Relaxed structures from a DFT study of a Ga vacancy near the interface of Al2O3 on GaN(0001)

They can include metastable forms and reference structures, such as a clean host or a free molecule. Learned potentials proposed many of the starting structures, and made any amorphous part.

A periodic cell (Al52Ga74H4N75O79, charge +2, net moment 1 μB), relaxed in r2SCAN:
284
Lattice="11.4785 0 0 -0.4415 11.47 0 -0.3313 -0.3754 23.6772" pbc="T T T"
N 0.815 10.115 0.032
N 8.753 2.469 0.113
N 2.547 4.018 0.07
N 10.957 4.806 0.128
N 7.891 5.514 0.068
N 6.559 0.189 0.23
N 0.352 1.71 0.18
N 4.779 6.274 0.17
N 7 8.566 0.175
N 3.937 9.388 0.177
N 1.704 7.084 0.295
N 10.065 7.847 0.302
N 9.169 10.891 0.297
Ga 5.179 1.5 0.661
Ga 2.176 2.204 0.685
Ga 7.373 3.752 0.671
Ga 4.333 4.476 0.737
Ga 1.233 5.228 0.75
Ga 2.57 10.651 0.724
Ga 8.319 0.743 0.847
Ga 10.484 3.019 0.757
Ga 9.597 6.032 0.825
Ga 6.587 6.764 0.774
Ga 3.542 7.603 0.761
Ga 0.337 8.413 0.803
Ga 5.705 9.847 0.816
Ga 10.98 11.364 0.788
Ga 8.719 9.091 0.92
N 5.209 1.463 2.659
N 2.125 2.226 2.668
N 10.513 2.994 2.716
N 7.417 3.753 2.684
N 4.319 4.51 2.716
N 6.556 6.807 2.747
N 2.578 10.646 2.684
N 10.969 11.399 2.722
N 8.311 0.702 2.779
N 1.237 5.277 2.754
N 9.65 6.068 2.812
N 3.485 7.588 2.755
N 0.39 8.374 2.782
N 5.695 9.866 2.764
N 8.798 9.076 2.877
Ga 1.704 7.077 3.013
Ga 3.454 0.959 3.33
Ga 5.66 3.23 3.325
Ga 2.571 3.984 3.345
Ga 4.8 6.276 3.337
Ga 3.905 9.407 3.337
Ga 6.53 0.209 3.356
Ga 0.364 1.712 3.352
Ga 8.736 2.496 3.362
Ga 10.937 4.753 3.381
Ga 7.864 5.517 3.361
Ga 7.003 8.583 3.419
Ga 0.835 10.178 3.442
Ga 9.21 10.905 3.404
Ga 10.162 7.828 3.49
N 6.528 0.207 5.31
N 3.456 0.981 5.289
N 0.335 1.74 5.309
N 8.72 2.48 5.324
N 5.638 3.256 5.293
N 2.526 4.038 5.315
N 10.906 4.745 5.338
N 7.86 5.532 5.322
N 4.76 6.303 5.303
N 3.9 9.398 5.293
N 0.826 10.244 5.298
N 7.034 8.594 5.37
N 9.193 10.898 5.352
N 10.274 7.811 5.607
Ga 4.312 4.506 5.944
Ga 2.513 10.652 5.943
Ga -0.056 -0.091 5.959
Ga 8.293 0.689 5.97
Ga 5.194 1.469 5.95
Ga 2.098 2.172 5.964
Ga 10.469 2.924 5.992
Ga 7.394 3.741 5.965
Ga 9.594 5.98 6.036
Ga 6.577 6.81 5.973
Ga 3.724 7.695 6.03
Ga 8.807 9.143 6.048
Ga 5.696 9.914 5.962
Ga 1.109 5.021 6.101
N 0.1 7.798 6.264
N 0.16 8.161 7.662
N 11.355 -0.102 7.922
N 8.258 0.661 7.919
N 5.144 1.439 7.893
N 2.067 2.188 7.922
N 10.484 2.935 7.946
N 7.375 3.722 7.91
N 4.282 4.5 7.873
N 6.493 6.809 7.904
N 3.364 7.564 7.866
N 5.591 9.875 7.899
N 2.496 10.609 7.893
N 1.172 5.216 7.976
N 9.539 5.969 7.956
N 8.706 9.094 7.966
Ga 5.602 3.21 8.524
Ga 4.732 6.271 8.513
Ga 1.602 7.032 8.509
Ga 6.921 8.617 8.546
Ga 3.822 9.384 8.549
Ga 0.732 10.069 8.485
Ga 6.479 0.202 8.573
Ga 3.391 0.915 8.577
Ga 0.319 1.649 8.63
Ga 8.7 2.435 8.564
Ga 2.563 3.941 8.57
Ga 10.833 4.712 8.638
Ga 7.773 5.497 8.597
Ga 9.939 7.745 8.603
Ga 9.158 10.886 8.6
N 5.593 3.239 10.443
N 4.732 6.312 10.413
N 6.444 0.245 10.511
N 3.361 0.906 10.523
N 8.709 2.438 10.494
N 2.569 3.963 10.504
N 7.764 5.522 10.542
N 1.644 7.023 10.477
N 10.024 7.737 10.527
N 6.939 8.659 10.463
N 3.815 9.359 10.464
N 0.749 9.968 10.47
N 9.174 10.878 10.533
N 0.313 1.612 10.613
N 10.839 4.725 10.58
Ga 1.192 5.208 11.002
Ga 7.357 3.701 11.069
Ga 4.344 4.543 11.091
Ga 6.462 6.863 11.098
Ga 3.438 7.58 11.081
Ga 8.726 9.104 11.105
Ga 5.587 9.921 11.086
Ga 8.237 0.657 11.203
Ga 5.096 1.508 11.189
Ga 2.086 2.191 11.195
Ga 10.447 2.899 11.17
Ga 0.294 8.219 11.235
Ga 2.482 10.586 11.173
Ga 9.492 6.006 11.299
Ga -0.54 11.238 11.268
H 8.256 0.58 12.732
O 1.113 5.033 12.828
O 6.54 7.395 12.847
O 7.297 3.344 12.881
O 4.776 4.79 12.911
O 3.838 7.508 12.876
O 9.048 8.939 12.917
O 5.269 10.019 12.883
O 4.712 1.96 12.962
O 1.819 2.443 13.016
O 2.508 10.813 13.043
O 10.391 3.003 13.089
O 9.004 6.126 13.137
O 0.211 7.829 13.122
O -0.26 10.669 13.05
Al 8.101 7.665 13.677
Al 5.597 3.312 13.761
Al 0.522 3.586 13.794
Al 5.251 8.415 13.819
Al 8.719 2.907 13.902
Al 4.021 6.074 13.917
Al 0.843 6.379 13.937
Al 4.095 10.944 13.968
Al 10.547 9.176 14.07
Al 1.109 11.097 14.276
Al 2.891 2.368 14.456
O 8.67 1.333 14.749
O -0.277 5.229 14.825
O 2.426 6.193 14.763
Al 9.344 5.744 14.917
O 6.946 8.64 14.855
O 5.567 0.477 15.003
O 4.126 3.601 14.983
O 4.209 9.447 14.978
O 3.108 0.693 15.145
O 5.06 6.884 15.063
O 9.652 7.628 15.093
O 0.439 0.752 15.174
O 6.663 2.982 15.227
O 8.975 4.031 15.186
O 0.698 9.58 15.204
O 9.439 10.249 15.201
O 1.401 3.112 15.33
Al 10.159 0.503 15.373
Al 7.047 1.177 15.595
O 7.524 5.961 15.637
Al 7.958 9.651 15.939
Al 6.492 7.333 16.126
Al 7.462 4.236 16.285
Al 4.537 0.846 16.497
Al 2.432 6.506 16.507
Al 0.653 1.992 16.623
Al -0.145 5.101 16.635
O 7.277 11.109 16.569
Al 4.336 3.969 16.712
Al 4.072 9.177 16.67
O 10.35 1.486 16.822
O 0.741 6.56 16.869
O 2.604 8.223 16.858
Al 0.971 9.065 16.874
O 9.734 5.838 16.958
Al 9.617 7.624 17.024
O 7.968 8.281 17.078
O 6.167 1.454 17.211
O 3.822 2.366 17.259
O 5.917 4.542 17.351
O 3.219 5.216 17.418
O 5.332 8.072 17.355
O 10.758 8.922 17.43
O 0.053 3.596 17.503
O 3.994 10.77 17.47
O 8.507 3.833 17.773
Al 9.554 2.464 18.025
Al 7.158 0.377 18.086
O 1.536 1.411 18.113
O 1.557 9.854 18.46
Al 9.066 5.372 18.697
O 8.508 1.194 18.765
Al 3.292 2.321 18.943
O 9.703 7.228 19.006
Al 5.085 7.692 19.068
Al 10.282 9.328 19.109
Al 1.546 -0.016 19.191
Al 5.897 4.646 19.173
O 5.921 10.807 19.261
O -0.617 11.042 19.303
Al 0.32 3.485 19.377
O 2.149 3.682 19.382
Al 2.935 5.334 19.372
O 4.658 6.023 19.429
O 3.759 8.827 19.45
O 8.697 10.135 19.381
Al 4.109 10.671 19.364
O 10.574 2.216 19.492
O 10.707 4.969 19.469
O 1.674 6.652 19.452
O 3.404 0.616 19.605
Al 1.95 8.457 19.643
Al 9.878 0.518 19.689
O 4.817 3.283 19.659
O 7.535 5.218 19.704
Al -0.192 6.682 19.821
O 6.51 8.104 19.949
Al 7.124 9.698 19.875
O 0.118 8.522 20.083
O 1.594 -0.271 21.134
O 6.739 2.082 21.349
O 0.54 3.629 21.323
O 3.052 5.162 21.311
O 3.997 10.643 21.33
O 9.342 0.642 21.426
Al 5.251 2.947 21.531
O 2.049 8.653 21.477
O 3.428 2.301 21.562
O 8.965 3.867 21.588
O 5.822 4.773 21.552
Al 7.613 5.14 21.634
O 10.803 6.336 21.573
Al 3.18 0.474 21.659
O 8.034 6.924 21.74
Al 0.486 9.605 21.748
O 7.25 9.769 21.65
Al 2.249 3.652 21.834
O 4.853 7.653 21.765
O 10.041 9.272 21.762
Al 8.355 2.138 21.895
Al 10.61 4.533 21.898
Al 6.651 8.08 21.894
Al 4.5 5.905 21.969
Al 3.683 9.019 21.983
Al 9.639 7.539 22.143
Al 8.775 10.486 22.147
H -0.001 1.317 22.836
H 6.264 -0.215 22.886
H 1.362 6.741 22.948
N 3.111 0.53 23.645
N 5.282 2.88 23.659

A periodic cell (Al52Ga74H4N75O79, charge +2, net moment 1 μB), relaxed in r2SCAN:
284
Lattice="11.4785 0 0 -0.4415 11.47 0 -0.3313 -0.3754 23.6772" pbc="T T T"
N 7.857 5.498 0.04
N 0.793 10.089 0.035
N 8.734 2.462 0.108
N 2.525 4.004 0.065
N 10.947 4.786 0.104
N 6.96 8.555 0.15
N 6.535 0.175 0.228
N 0.333 1.693 0.178
N 4.751 6.263 0.164
N 1.684 7.062 0.246
N 3.907 9.366 0.175
N 10.041 7.835 0.297
N 9.147 10.896 0.274
Ga 5.154 1.487 0.66
Ga 2.156 2.196 0.683
Ga 7.347 3.741 0.663
Ga 4.306 4.47 0.737
Ga 2.548 10.63 0.718
Ga 8.294 0.738 0.838
Ga 10.47 3.014 0.751
Ga 1.218 5.236 0.77
Ga 9.572 6.001 0.781
Ga 6.553 6.752 0.762
Ga 3.487 7.576 0.793
Ga 0.342 8.359 0.807
Ga 5.666 9.831 0.812
Ga 10.958 11.345 0.77
Ga 8.677 9.094 0.866
N 5.183 1.443 2.66
N 2.109 2.199 2.665
N 10.5 2.973 2.713
N 7.394 3.731 2.673
N 4.303 4.492 2.708
N 1.223 5.256 2.72
N 9.615 6.01 2.74
N 6.533 6.789 2.731
N 3.443 7.566 2.736
N 2.547 10.622 2.69
N 10.946 11.379 2.719
N 8.285 0.695 2.772
N 0.358 8.329 2.771
N 8.722 9.098 2.796
N 5.649 9.857 2.757
Ga 3.432 0.934 3.328
Ga 0.351 1.697 3.344
Ga 5.639 3.215 3.322
Ga 2.546 3.971 3.345
Ga 7.843 5.497 3.349
Ga 4.765 6.272 3.345
Ga 1.678 7.036 3.337
Ga 10.061 7.803 3.334
Ga 0.796 10.117 3.344
Ga 6.507 0.187 3.358
Ga 8.726 2.485 3.36
Ga 10.943 4.745 3.372
Ga 6.959 8.57 3.394
Ga 3.872 9.356 3.354
Ga 9.178 10.889 3.383
N 6.515 0.183 5.312
N 3.428 0.938 5.295
N 0.342 1.698 5.312
N 8.736 2.469 5.322
N 5.64 3.224 5.287
N 2.54 3.969 5.312
N 10.94 4.738 5.335
N 7.846 5.509 5.308
N 4.768 6.286 5.306
N 1.833 6.867 5.258
N 9.849 7.743 5.262
N 6.963 8.589 5.343
N 3.873 9.356 5.315
N 0.836 10.343 5.259
N 9.176 10.888 5.341
Ga 5.189 1.452 5.947
Ga 4.312 4.497 5.924
Ga 11.346 -0.058 6.017
Ga 8.277 0.69 5.964
Ga 2.101 2.189 5.976
Ga 10.497 2.957 5.984
Ga 7.399 3.73 5.953
Ga 1.205 5.211 6.013
Ga 9.609 5.975 5.991
Ga 6.538 6.795 5.952
Ga 3.47 7.585 5.971
Ga 8.723 9.129 5.998
Ga 5.637 9.877 5.961
Ga 2.589 10.631 5.995
N 8.293 0.664 7.915
N 5.175 1.446 7.891
N 2.095 2.19 7.934
N 10.517 2.95 7.942
N 7.414 3.733 7.899
N 4.313 4.506 7.867
N 9.606 6.007 7.924
N 6.546 6.81 7.893
N 3.434 7.57 7.904
N 8.758 9.094 7.931
N 5.627 9.879 7.905
N 2.539 10.625 7.928
N -0.083 -0.091 7.956
N 1.215 5.244 7.965
N 0.342 8.306 8.204
Ga 5.637 3.228 8.51
Ga 4.779 6.289 8.498
Ga 6.969 8.613 8.529
Ga 6.512 0.2 8.564
Ga 3.43 0.932 8.595
Ga 0.347 1.674 8.647
Ga 8.737 2.446 8.554
Ga 2.579 3.962 8.555
Ga 10.904 4.739 8.607
Ga 7.836 5.515 8.572
Ga 1.715 7.014 8.595
Ga 10.013 7.769 8.608
Ga 3.867 9.358 8.561
Ga 0.8 10.129 8.632
Ga 9.189 10.88 8.604
N 5.633 3.25 10.428
N 4.786 6.316 10.413
N 6.488 0.248 10.502
N 3.4 0.919 10.54
N 8.742 2.446 10.484
N 2.604 3.968 10.507
N 7.816 5.529 10.525
N 6.986 8.665 10.452
N 3.853 9.37 10.487
N 9.218 10.884 10.539
N 0.346 1.632 10.631
N 10.876 4.739 10.566
N 1.707 7.017 10.572
N 10.059 7.747 10.555
N 0.801 10.021 10.591
Ga 1.226 5.205 11.025
Ga 7.391 3.716 11.062
Ga 4.379 4.553 11.083
Ga 6.511 6.865 11.091
Ga 3.496 7.584 11.107
Ga 8.764 9.113 11.12
Ga 5.631 9.924 11.08
Ga 8.273 0.671 11.197
Ga 5.145 1.521 11.18
Ga 2.125 2.208 11.22
Ga 10.473 2.924 11.166
Ga 2.542 10.61 11.229
Ga 9.532 6.011 11.305
Ga 0.338 8.23 11.27
Ga -0.516 11.276 11.326
H 8.308 0.591 12.727
O 1.108 5.029 12.846
O 6.595 7.393 12.842
O 4.782 1.947 12.941
O 7.319 3.36 12.874
O 4.79 4.785 12.91
O 3.896 7.51 12.895
O 9.082 8.96 12.932
O 5.335 10.007 12.884
O 1.834 2.451 13.044
O 10.395 3.005 13.088
O 9.038 6.125 13.143
O -0.242 10.711 13.103
O 2.557 10.828 13.095
O 0.229 7.848 13.159
Al 8.15 7.671 13.689
Al 5.607 3.31 13.753
Al 0.51 3.595 13.808
Al 5.305 8.394 13.824
Al 8.724 2.907 13.902
Al 4.044 6.066 13.925
Al 0.849 6.382 13.952
Al 4.162 10.906 13.955
Al 10.575 9.201 14.095
Al 1.139 11.133 14.33
Al 2.85 2.396 14.523
O 8.659 1.328 14.747
O -0.277 5.229 14.834
O 2.444 6.196 14.757
Al 9.352 5.735 14.93
O 6.969 8.63 14.86
O 5.545 0.484 15.009
O 4.124 3.604 14.986
O 4.258 9.43 14.979
O 5.091 6.864 15.069
O 9.649 7.628 15.103
O 3.061 0.733 15.204
O 0.43 0.775 15.203
O 6.663 2.983 15.222
O 8.979 4.022 15.193
O 0.709 9.603 15.23
O 9.445 10.254 15.225
Al 10.152 0.512 15.386
O 1.373 3.141 15.356
Al 7.033 1.179 15.596
O 7.54 5.955 15.655
Al 7.961 9.652 15.951
Al 6.507 7.327 16.139
Al 7.458 4.233 16.288
Al 4.51 0.85 16.501
Al 2.442 6.513 16.5
Al 0.632 2.002 16.647
Al -0.131 5.106 16.642
O 7.257 11.105 16.567
Al 4.332 3.972 16.719
Al 4.084 9.176 16.67
O 10.325 1.497 16.834
O 0.747 6.58 16.844
O 2.614 8.227 16.852
Al 0.972 9.051 16.886
O 9.745 5.833 16.967
Al 9.615 7.617 17.031
O 7.968 8.281 17.091
O 6.149 1.456 17.208
O 3.806 2.374 17.266
O 5.911 4.538 17.354
O 3.208 5.216 17.414
O 5.334 8.066 17.358
O 10.755 8.912 17.437
O 0.052 3.605 17.517
O 3.984 10.768 17.467
O 8.493 3.836 17.777
Al 9.522 2.461 18.038
Al 7.133 0.374 18.084
O 1.518 1.415 18.134
O 1.548 9.847 18.468
Al 9.056 5.37 18.703
O 8.482 1.187 18.769
Al 3.274 2.316 18.95
O 9.69 7.222 19.01
Al 5.069 7.681 19.067
Al 10.271 9.324 19.112
Al 1.533 -0.023 19.198
Al 5.882 4.641 19.179
O 5.904 10.797 19.258
O -0.631 11.038 19.3
Al 0.308 3.475 19.381
O 2.137 3.681 19.379
Al 2.917 5.329 19.372
O 4.639 6.014 19.423
O 1.654 6.647 19.445
O 3.745 8.818 19.442
O 8.684 10.131 19.378
Al 4.092 10.659 19.364
O 10.551 2.213 19.492
O 10.69 4.961 19.484
O 3.39 0.605 19.605
Al 1.937 8.45 19.647
Al 9.861 0.513 19.683
O 4.804 3.271 19.657
O 7.52 5.216 19.703
Al -0.207 6.677 19.828
O 6.498 8.093 19.941
Al 7.11 9.688 19.865
O 0.103 8.516 20.086
O 1.576 -0.282 21.137
O 0.526 3.61 21.314
O 3.03 5.152 21.305
O 3.979 10.629 21.33
O 9.325 0.641 21.417
O 6.718 2.072 21.351
Al 5.229 2.938 21.523
O 5.797 4.764 21.537
O 2.032 8.644 21.473
O 3.409 2.288 21.557
O 8.945 3.858 21.578
Al 7.59 5.132 21.628
O 10.787 6.33 21.572
O 7.23 9.761 21.64
Al 3.163 0.461 21.658
O 8.017 6.918 21.734
O 4.83 7.64 21.747
Al 2.231 3.643 21.837
O 10.022 9.267 21.756
Al 0.47 9.59 21.751
Al 8.337 2.135 21.888
Al 10.597 4.522 21.881
Al 6.627 8.069 21.877
Al 4.475 5.895 21.969
Al 3.663 9.003 21.988
Al 9.623 7.532 22.139
Al 8.755 10.483 22.126
H -0.019 1.304 22.833
H 6.237 -0.227 22.883
H 1.347 6.716 22.902
N 3.09 0.514 23.646
N 5.258 2.865 23.654

A periodic cell (Al52Ga74H4N75O79, charge +1), relaxed in r2SCAN:
284
Lattice="11.4785 0 0 -0.4415 11.47 0 -0.3313 -0.3754 23.6772" pbc="T T T"
N 7.861 5.498 0.042
N 0.797 10.087 0.034
N 8.74 2.458 0.111
N 2.527 4.004 0.076
N 10.952 4.784 0.113
N 6.541 0.174 0.232
N 0.337 1.687 0.188
N 4.751 6.264 0.169
N 1.686 7.062 0.246
N 6.966 8.554 0.153
N 3.911 9.367 0.181
N 10.048 7.832 0.291
N 9.155 10.89 0.281
Ga 5.16 1.485 0.668
Ga 2.159 2.194 0.695
Ga 7.354 3.738 0.67
Ga 4.311 4.469 0.747
Ga 2.55 10.626 0.732
Ga 8.301 0.733 0.846
Ga 10.475 3.008 0.761
Ga 1.221 5.241 0.785
Ga 9.579 6.001 0.793
Ga 6.557 6.751 0.769
Ga 3.485 7.577 0.804
Ga 0.345 8.357 0.822
Ga 5.673 9.829 0.82
Ga 10.968 11.335 0.787
Ga 8.688 9.084 0.878
N 5.185 1.444 2.665
N 2.11 2.201 2.672
N 10.502 2.967 2.719
N 7.396 3.73 2.677
N 4.303 4.494 2.715
N 1.221 5.258 2.728
N 9.615 6.01 2.746
N 6.532 6.79 2.735
N 3.442 7.569 2.742
N 2.548 10.622 2.699
N 10.953 11.371 2.732
N 8.289 0.692 2.777
N 0.361 8.327 2.767
N 8.729 9.094 2.804
N 5.656 9.857 2.763
Ga 3.431 0.935 3.337
Ga 5.638 3.218 3.328
Ga 6.509 0.188 3.365
Ga 0.354 1.69 3.355
Ga 8.726 2.485 3.367
Ga 2.544 3.979 3.354
Ga 10.941 4.744 3.379
Ga 7.843 5.5 3.357
Ga 4.76 6.278 3.353
Ga 1.677 7.04 3.393
Ga 10.073 7.8 3.397
Ga 6.965 8.569 3.404
Ga 3.874 9.359 3.363
Ga 0.801 10.104 3.407
Ga 9.182 10.885 3.396
N 6.517 0.188 5.318
N 3.431 0.956 5.302
N 0.338 1.697 5.318
N 8.732 2.468 5.328
N 5.635 3.231 5.293
N 2.533 3.975 5.318
N 10.932 4.734 5.34
N 7.828 5.506 5.314
N 4.764 6.294 5.311
N 1.79 6.913 5.283
N 9.892 7.746 5.293
N 6.963 8.594 5.35
N 3.877 9.365 5.321
N 0.835 10.286 5.293
N 9.179 10.885 5.348
Ga 4.304 4.506 5.927
Ga 8.285 0.682 5.967
Ga 5.191 1.454 5.955
Ga 2.09 2.192 5.981
Ga 10.492 2.958 5.99
Ga 7.398 3.73 5.96
Ga 1.197 5.266 6.003
Ga 9.612 6.015 5.982
Ga 6.535 6.806 5.957
Ga 3.418 7.591 5.965
Ga 8.764 9.103 5.99
Ga 5.635 9.884 5.968
Ga 2.55 10.625 5.989
Ga 10.935 11.37 6.008
N 8.287 0.67 7.919
N 5.172 1.453 7.898
N 2.09 2.198 7.937
N 10.51 2.954 7.946
N 7.408 3.736 7.906
N 4.307 4.513 7.868
N 9.596 6.012 7.925
N 6.539 6.816 7.897
N 3.427 7.578 7.904
N 8.75 9.098 7.932
N 5.624 9.887 7.91
N 2.537 10.636 7.93
N -0.087 -0.084 7.956
N 1.208 5.254 7.964
N 0.331 8.321 8.158
Ga 5.627 3.236 8.511
Ga 2.568 3.976 8.547
Ga 4.766 6.3 8.493
Ga 6.965 8.618 8.523
Ga 6.506 0.207 8.564
Ga 3.423 0.938 8.591
Ga 0.342 1.677 8.638
Ga 8.73 2.45 8.551
Ga 10.898 4.747 8.594
Ga 7.832 5.523 8.567
Ga 1.683 7.046 8.566
Ga 10.037 7.784 8.574
Ga 3.86 9.365 8.552
Ga 0.789 10.109 8.599
Ga 9.186 10.883 8.587
N 5.626 3.254 10.433
N 4.78 6.32 10.412
N 6.482 0.253 10.51
N 3.396 0.926 10.541
N 8.736 2.45 10.487
N 2.599 3.972 10.503
N 7.809 5.53 10.525
N 10.053 7.749 10.548
N 6.981 8.667 10.451
N 3.851 9.376 10.485
N 9.212 10.887 10.532
N 0.341 1.638 10.628
N 10.872 4.742 10.561
N 1.703 7.021 10.567
N 0.798 10.027 10.586
Ga 1.224 5.21 11.011
Ga 7.385 3.718 11.057
Ga 4.373 4.559 11.076
Ga 6.507 6.867 11.079
Ga 3.491 7.587 11.095
Ga 8.759 9.114 11.099
Ga 5.628 9.925 11.071
Ga 8.271 0.671 11.183
Ga 5.139 1.525 11.179
Ga 2.121 2.212 11.208
Ga 10.471 2.928 11.155
Ga 0.337 8.232 11.246
Ga 2.543 10.613 11.215
Ga 9.529 6.009 11.288
Ga -0.521 11.281 11.304
H 8.321 0.582 12.717
O 1.107 5.027 12.839
O 6.588 7.388 12.837
O 4.775 1.948 12.949
O 7.315 3.362 12.874
O 4.779 4.785 12.912
O 3.887 7.512 12.891
O 9.081 8.955 12.918
O 5.337 10.003 12.882
O 1.834 2.45 13.04
O 10.395 3.005 13.085
O 9.036 6.125 13.139
O -0.24 10.707 13.086
O 2.56 10.832 13.091
O 0.227 7.85 13.152
Al 8.145 7.667 13.673
Al 5.604 3.315 13.75
Al 0.513 3.59 13.797
Al 5.301 8.389 13.814
Al 8.726 2.908 13.892
Al 4.034 6.07 13.92
Al 0.845 6.38 13.939
Al 4.166 10.901 13.947
Al 10.578 9.192 14.078
Al 1.142 11.137 14.313
Al 2.857 2.397 14.513
O 8.655 1.328 14.739
O -0.28 5.232 14.83
O 2.434 6.2 14.759
Al 9.349 5.735 14.923
O 6.971 8.626 14.853
O 5.542 0.478 15.01
O 4.123 3.604 14.991
O 4.256 9.426 14.977
O 5.088 6.862 15.064
O 9.655 7.628 15.099
O 3.054 0.738 15.209
O 0.422 0.779 15.175
O 6.658 2.982 15.225
O 8.98 4.019 15.189
O 0.712 9.615 15.226
O 9.445 10.249 15.206
Al 10.148 0.507 15.368
O 1.372 3.14 15.353
Al 7.03 1.178 15.592
O 7.535 5.949 15.649
Al 7.965 9.646 15.942
Al 6.505 7.323 16.13
Al 7.461 4.228 16.289
Al 4.507 0.846 16.501
Al 2.429 6.504 16.505
Al 0.632 1.986 16.634
Al -0.145 5.084 16.637
O 7.264 11.102 16.559
Al 4.339 3.97 16.721
Al 4.078 9.168 16.667
O 10.327 1.468 16.829
O 2.599 8.225 16.846
O 0.746 6.536 16.881
Al 0.976 9.084 16.887
O 9.737 5.83 16.959
Al 9.622 7.615 17.026
O 7.973 8.277 17.082
O 6.152 1.447 17.207
O 3.814 2.372 17.273
O 5.919 4.533 17.361
O 3.221 5.218 17.413
O 5.334 8.061 17.353
O 10.763 8.914 17.433
O 0.019 3.575 17.508
O 3.982 10.762 17.463
O 8.502 3.828 17.774
Al 9.549 2.461 18.029
Al 7.146 0.371 18.08
O 1.514 1.399 18.116
O 1.554 9.854 18.47
Al 9.06 5.365 18.698
O 8.493 1.189 18.761
Al 3.294 2.321 18.96
O 9.697 7.224 19.002
Al 5.073 7.681 19.066
Al 10.271 9.315 19.115
Al 1.533 -0.02 19.201
Al 5.89 4.64 19.189
O 5.908 10.798 19.254
O -0.63 11.03 19.306
Al 0.312 3.474 19.381
O 2.138 3.679 19.358
Al 2.925 5.325 19.373
O 4.646 6.013 19.421
O 3.748 8.817 19.431
O 8.682 10.127 19.364
Al 4.094 10.659 19.362
O 10.562 2.205 19.496
O 10.703 4.963 19.457
O 1.669 6.646 19.454
O 3.394 0.607 19.602
Al 1.943 8.45 19.648
Al 9.864 0.509 19.682
O 4.809 3.272 19.665
O 7.53 5.212 19.704
Al -0.197 6.672 19.819
O 6.5 8.095 19.94
Al 7.112 9.69 19.868
O 0.111 8.51 20.08
O 1.58 -0.28 21.137
O 6.726 2.079 21.348
O 0.534 3.62 21.31
O 3.041 5.142 21.304
O 3.98 10.627 21.326
O 9.325 0.634 21.416
Al 5.236 2.94 21.543
O 5.804 4.769 21.536
O 2.039 8.649 21.471
O 3.408 2.288 21.556
O 8.956 3.857 21.578
Al 7.599 5.131 21.64
O 10.787 6.322 21.561
O 7.238 9.76 21.64
Al 3.165 0.46 21.67
O 8.022 6.919 21.73
O 4.832 7.641 21.746
O 10.026 9.264 21.745
Al 0.475 9.591 21.758
Al 8.344 2.133 21.896
Al 2.234 3.643 21.857
Al 10.604 4.519 21.902
Al 6.632 8.069 21.885
Al 4.478 5.896 21.979
Al 3.667 9.005 22
Al 9.629 7.527 22.139
Al 8.763 10.479 22.137
H -0.014 1.291 22.843
H 6.244 -0.23 22.888
H 1.349 6.717 22.902
N 3.093 0.513 23.651
N 5.26 2.866 23.655
